Relaxed structures from a DFT study of CO2 adsorbed on Si(100)-(2×1), with one OH and one H on each dimer, and every OH on the same side of the row

They can include metastable forms and reference structures, such as a clean host or a free molecule. Learned potentials proposed many of the starting structures, and made any amorphous part.

A slab (CH24O6Si56), relaxed in r2SCAN+rVV10 with the first 32 atoms held:
87
Lattice="10.8715 0 0 0 10.8715 0 0 0 28" pbc="T T F"
H 0.806 0.806 5.006
H 6.239 0.804 5
H 1.912 1.912 5.006
H 7.35 1.914 5
H 3.524 3.524 5.006
H 8.957 3.522 5
H 4.63 4.63 5.006
H 10.068 4.632 5
H 0.804 6.239 5
H 6.242 6.242 5.006
H 7.348 7.348 5.006
H 1.914 7.35 5
H 3.522 8.957 5
H 8.959 8.959 5.006
H 4.632 10.068 5
H 10.066 10.066 5.006
Si 0 0 5.928
Si 5.436 0 5.928
Si 2.718 2.718 5.928
Si 8.154 2.718 5.928
Si 0 5.436 5.928
Si 5.436 5.436 5.928
Si 2.718 8.154 5.928
Si 8.154 8.154 5.928
Si 4.077 1.359 7.287
Si 9.513 1.359 7.287
Si 1.359 4.077 7.287
Si 6.795 4.077 7.287
Si 4.077 6.795 7.287
Si 9.513 6.795 7.287
Si 1.359 9.513 7.287
Si 6.795 9.513 7.287
Si 8.132 0.024 8.643
Si 5.458 2.703 8.644
Si 10.848 2.74 8.644
Si 8.171 5.411 8.643
Si 2.697 5.46 8.645
Si 0.029 8.133 8.642
Si 5.412 8.175 8.644
Si 2.736 10.846 8.644
Si 1.353 1.353 9.922
Si 4.08 4.086 9.928
Si 6.785 6.786 9.922
Si 9.521 9.517 9.916
Si 6.797 1.366 10.076
Si 9.51 4.076 10.079
Si 1.365 6.799 10.082
Si 4.071 9.507 10.08
Si 2.734 2.699 11.225
Si 8.178 8.13 11.212
Si 5.431 5.441 11.27
Si 0 10.867 11.257
Si 5.437 0 11.458
Si 8.155 2.718 11.485
Si 0.007 5.432 11.466
Si 2.725 8.147 11.498
Si 9.576 1.288 12.748
Si 4.018 1.42 12.723
Si 1.441 3.994 12.687
Si 6.726 4.144 12.739
Si 9.452 6.855 12.721
Si 6.877 9.426 12.659
Si 1.292 9.577 12.739
Si 4.144 6.726 12.785
Si 2.214 0.513 13.931
Si 0.506 2.23 13.941
Si 4.935 3.208 13.948
Si 7.661 5.939 13.942
Si 5.973 7.674 13.945
Si 10.361 8.654 13.938
Si 8.627 10.342 13.927
Si 3.205 4.897 13.964
H 2.58 0.174 15.341
H 5.299 2.83 15.346
H 8.036 5.583 15.344
H 10.698 8.289 15.347
O 0.035 2.658 15.478
O 2.691 5.176 15.519
O 5.59 8.198 15.482
O 8.014 10.644 15.451
H 2.688 6.096 15.808
H 6.186 8.873 15.831
H 0.601 3.302 15.917
H 8.539 0.335 16.028
O 2.688 8.063 16.014
C 3.282 8.785 16.709
O 3.826 9.511 17.426

A slab (CH24O6Si56), relaxed in r2SCAN+rVV10 with the first 32 atoms held:
87
Lattice="10.8715 0 0 0 10.8715 0 0 0 28" pbc="T T F"
H 0.806 0.806 5.006
H 6.239 0.804 5
H 1.912 1.912 5.006
H 7.35 1.914 5
H 3.524 3.524 5.006
H 8.957 3.522 5
H 4.63 4.63 5.006
H 10.068 4.632 5
H 0.804 6.239 5
H 6.242 6.242 5.006
H 7.348 7.348 5.006
H 1.914 7.35 5
H 3.522 8.957 5
H 8.959 8.959 5.006
H 4.632 10.068 5
H 10.066 10.066 5.006
Si 0 0 5.928
Si 5.436 0 5.928
Si 2.718 2.718 5.928
Si 8.154 2.718 5.928
Si 0 5.436 5.928
Si 5.436 5.436 5.928
Si 2.718 8.154 5.928
Si 8.154 8.154 5.928
Si 4.077 1.359 7.287
Si 9.513 1.359 7.287
Si 1.359 4.077 7.287
Si 6.795 4.077 7.287
Si 4.077 6.795 7.287
Si 9.513 6.795 7.287
Si 1.359 9.513 7.287
Si 6.795 9.513 7.287
Si 8.132 0.025 8.645
Si 5.463 2.699 8.643
Si 10.847 2.739 8.644
Si 8.173 5.409 8.644
Si 2.697 5.459 8.643
Si 0.023 8.139 8.644
Si 5.413 8.175 8.642
Si 2.734 10.848 8.644
Si 1.347 1.352 9.925
Si 4.084 4.082 9.918
Si 6.788 6.788 9.92
Si 9.517 9.523 9.927
Si 6.805 1.368 10.083
Si 9.505 4.066 10.082
Si 1.361 6.799 10.075
Si 4.077 9.513 10.075
Si 2.739 2.697 11.216
Si 8.17 8.135 11.221
Si 10.863 0.008 11.274
Si 5.439 5.43 11.258
Si 5.443 0.003 11.462
Si 8.16 2.711 11.51
Si 0 5.43 11.457
Si 2.724 8.151 11.476
Si 4.018 1.424 12.72
Si 1.436 3.991 12.669
Si 6.727 4.147 12.749
Si 4.141 6.725 12.744
Si 9.447 6.847 12.716
Si 6.87 9.43 12.681
Si 1.303 9.581 12.726
Si 9.576 1.286 12.8
Si 2.231 0.5 13.937
Si 4.921 3.224 13.94
Si 3.191 4.912 13.927
Si 7.649 5.954 13.944
Si 5.941 7.668 13.94
Si 10.39 8.629 13.922
Si 0.54 2.231 13.952
Si 8.648 10.297 13.952
H 2.604 0.139 15.338
H 10.736 8.268 15.333
H 5.239 2.857 15.352
H 8.023 5.629 15.352
O 0.164 2.717 15.5
O 2.59 5.229 15.453
O 5.473 8.116 15.472
O 8.074 10.509 15.512
O 8.059 2.817 15.6
H 0.749 3.392 15.864
H 6.028 8.79 15.88
H 3.13 5.785 16.021
H 8.733 10.535 16.213
C 8.489 2.277 16.532
O 8.893 1.737 17.477

A slab (CH24O6Si56), relaxed in r2SCAN+rVV10 with the first 32 atoms held:
87
Lattice="10.8715 0 0 0 10.8715 0 0 0 28" pbc="T T F"
H 0.806 0.806 5.006
H 6.239 0.804 5
H 1.912 1.912 5.006
H 7.35 1.914 5
H 3.524 3.524 5.006
H 8.957 3.522 5
H 4.63 4.63 5.006
H 10.068 4.632 5
H 0.804 6.239 5
H 6.242 6.242 5.006
H 7.348 7.348 5.006
H 1.914 7.35 5
H 3.522 8.957 5
H 8.959 8.959 5.006
H 4.632 10.068 5
H 10.066 10.066 5.006
Si 0 0 5.928
Si 5.436 0 5.928
Si 2.718 2.718 5.928
Si 8.154 2.718 5.928
Si 0 5.436 5.928
Si 5.436 5.436 5.928
Si 2.718 8.154 5.928
Si 8.154 8.154 5.928
Si 4.077 1.359 7.287
Si 9.513 1.359 7.287
Si 1.359 4.077 7.287
Si 6.795 4.077 7.287
Si 4.077 6.795 7.287
Si 9.513 6.795 7.287
Si 1.359 9.513 7.287
Si 6.795 9.513 7.287
Si 8.132 0.024 8.645
Si 5.464 2.698 8.642
Si 10.848 2.74 8.644
Si 8.172 5.41 8.643
Si 2.696 5.46 8.643
Si 0.022 8.139 8.644
Si 5.412 8.176 8.644
Si 2.736 10.847 8.643
Si 1.349 1.351 9.922
Si 4.085 4.082 9.916
Si 6.789 6.789 9.922
Si 9.516 9.522 9.928
Si 6.801 1.363 10.082
Si 9.507 4.072 10.08
Si 1.361 6.802 10.076
Si 4.074 9.512 10.079
Si 2.742 2.694 11.213
Si 8.169 8.135 11.225
Si 10.867 0.005 11.27
Si 5.436 5.431 11.257
Si 8.161 2.712 11.497
Si 0.001 5.436 11.459
Si 2.719 8.154 11.485
Si 5.442 10.868 11.467
Si 4.016 1.419 12.721
Si 1.441 3.991 12.66
Si 6.727 4.142 12.739
Si 4.14 6.724 12.748
Si 9.453 6.857 12.724
Si 6.877 9.43 12.688
Si 1.29 9.58 12.739
Si 9.579 1.291 12.783
Si 2.224 0.504 13.942
Si 0.536 2.239 13.945
Si 4.925 3.218 13.937
Si 3.192 4.907 13.928
Si 7.649 5.948 13.931
Si 5.942 7.666 13.942
Si 10.37 8.645 13.949
Si 8.64 10.335 13.965
H 2.598 0.149 15.345
H 5.264 2.852 15.346
H 8.015 5.608 15.341
H 10.733 8.268 15.347
O 0.15 2.762 15.482
O 2.579 5.21 15.451
O 5.47 8.093 15.478
O 8.127 10.617 15.52
H 8.119 0.665 15.807
H 0.747 3.435 15.833
H 6.036 8.736 15.918
O 8.119 2.632 16.05
H 3.104 5.774 16.027
C 8.724 3.356 16.733
O 9.281 4.085 17.436

A slab (CH24O6Si56), relaxed in r2SCAN+rVV10 with the first 32 atoms held:
87
Lattice="10.8715 0 0 0 10.8715 0 0 0 28" pbc="T T F"
H 0.806 0.806 5.006
H 6.239 0.804 5
H 1.912 1.912 5.006
H 7.35 1.914 5
H 3.524 3.524 5.006
H 8.957 3.522 5
H 4.63 4.63 5.006
H 10.068 4.632 5
H 0.804 6.239 5
H 6.242 6.242 5.006
H 7.348 7.348 5.006
H 1.914 7.35 5
H 3.522 8.957 5
H 8.959 8.959 5.006
H 4.632 10.068 5
H 10.066 10.066 5.006
Si 0 0 5.928
Si 5.436 0 5.928
Si 2.718 2.718 5.928
Si 8.154 2.718 5.928
Si 0 5.436 5.928
Si 5.436 5.436 5.928
Si 2.718 8.154 5.928
Si 8.154 8.154 5.928
Si 4.077 1.359 7.287
Si 9.513 1.359 7.287
Si 1.359 4.077 7.287
Si 6.795 4.077 7.287
Si 4.077 6.795 7.287
Si 9.513 6.795 7.287
Si 1.359 9.513 7.287
Si 6.795 9.513 7.287
Si 8.132 0.024 8.643
Si 5.459 2.703 8.644
Si 10.848 2.74 8.644
Si 8.171 5.411 8.644
Si 2.696 5.459 8.645
Si 0.028 8.134 8.643
Si 5.412 8.175 8.644
Si 2.736 10.846 8.644
Si 1.352 1.353 9.921
Si 4.081 4.086 9.927
Si 6.785 6.786 9.923
Si 9.521 9.518 9.917
Si 6.798 1.366 10.077
Si 9.51 4.075 10.079
Si 1.365 6.799 10.082
Si 4.071 9.506 10.079
Si 2.736 2.697 11.223
Si 8.179 8.129 11.213
Si 5.429 5.441 11.272
Si 10.87 10.87 11.259
Si 5.437 0 11.457
Si 8.158 2.716 11.488
Si 0.005 5.433 11.466
Si 2.725 8.147 11.496
Si 4.015 1.417 12.723
Si 1.435 3.988 12.681
Si 6.728 4.144 12.738
Si 9.454 6.856 12.725
Si 6.877 9.427 12.658
Si 1.293 9.581 12.735
Si 9.577 1.288 12.758
Si 4.137 6.723 12.786
Si 2.22 0.505 13.941
Si 0.514 2.227 13.949
Si 4.937 3.207 13.941
Si 7.654 5.945 13.938
Si 5.962 7.681 13.941
Si 10.369 8.653 13.94
Si 8.628 10.337 13.931
Si 3.193 4.885 13.956
H 2.592 0.142 15.343
H 5.295 2.826 15.341
H 8.028 5.589 15.343
H 10.72 8.287 15.346
O 0.061 2.686 15.482
O 2.587 5.152 15.484
O 5.588 8.201 15.482
O 8.002 10.634 15.451
H 6.133 8.937 15.789
H 0.616 3.367 15.877
H 8.552 0.268 16.057
H 3.237 5.437 16.136
O 5.202 5.586 16.885
C 5.993 6.276 17.388
O 6.787 6.926 17.922

A slab (CH24O6Si56), relaxed in r2SCAN+rVV10 with the first 32 atoms held:
87
Lattice="10.8715 0 0 0 10.8715 0 0 0 28" pbc="T T F"
H 0.806 0.806 5.006
H 6.239 0.804 5
H 1.912 1.912 5.006
H 7.35 1.914 5
H 3.524 3.524 5.006
H 8.957 3.522 5
H 4.63 4.63 5.006
H 10.068 4.632 5
H 0.804 6.239 5
H 6.242 6.242 5.006
H 7.348 7.348 5.006
H 1.914 7.35 5
H 3.522 8.957 5
H 8.959 8.959 5.006
H 4.632 10.068 5
H 10.066 10.066 5.006
Si 0 0 5.928
Si 5.436 0 5.928
Si 2.718 2.718 5.928
Si 8.154 2.718 5.928
Si 0 5.436 5.928
Si 5.436 5.436 5.928
Si 2.718 8.154 5.928
Si 8.154 8.154 5.928
Si 4.077 1.359 7.287
Si 9.513 1.359 7.287
Si 1.359 4.077 7.287
Si 6.795 4.077 7.287
Si 4.077 6.795 7.287
Si 9.513 6.795 7.287
Si 1.359 9.513 7.287
Si 6.795 9.513 7.287
Si 2.727 0.005 8.636
Si 8.133 0.024 8.64
Si 5.46 2.698 8.646
Si 8.167 5.415 8.649
Si 2.693 5.458 8.644
Si 0.02 8.132 8.642
Si 5.426 8.149 8.64
Si 10.859 2.739 8.651
Si 4.074 4.078 9.926
Si 9.51 9.513 9.92
Si 1.375 1.385 9.966
Si 6.778 6.759 9.966
Si 4.076 9.517 10.005
Si 6.81 1.369 10.076
Si 9.514 4.08 10.068
Si 1.348 6.787 10.075
Si 10.864 0.007 11.245
Si 8.171 8.128 11.239
Si 2.76 2.746 11.305
Si 5.401 5.391 11.311
Si 2.711 8.202 11.399
Si 5.45 10.825 11.403
Si 8.171 2.733 11.483
Si 10.862 5.42 11.484
Si 4.04 1.327 12.683
Si 9.594 1.303 12.747
Si 4.13 6.833 12.667
Si 9.434 6.844 12.748
Si 6.88 9.442 12.69
Si 1.279 9.568 12.697
Si 1.415 4.014 12.773
Si 6.732 4.111 12.788
Si 2.242 0.445 13.923
Si 5.92 7.694 13.939
Si 10.363 8.655 13.927
Si 8.655 10.361 13.929
Si 0.541 2.167 13.988
Si 2.763 5.509 14.006
Si 7.621 5.955 13.973
Si 5.433 2.606 14.07
H 6.258 1.704 14.92
O 3.928 4.735 14.936
O 1.73 6.356 14.962
C 4.066 3.405 15.17
H 2.604 0.031 15.309
H 7.987 5.624 15.382
O 5.385 8.143 15.445
H 10.701 8.36 15.35
H 2.097 7.071 15.491
O 8.122 10.681 15.476
O 0.089 2.468 15.555
O 3.295 2.8 15.875
H 5.934 8.78 15.914
H 8.688 0.376 16.01
H 0.825 2.736 16.12
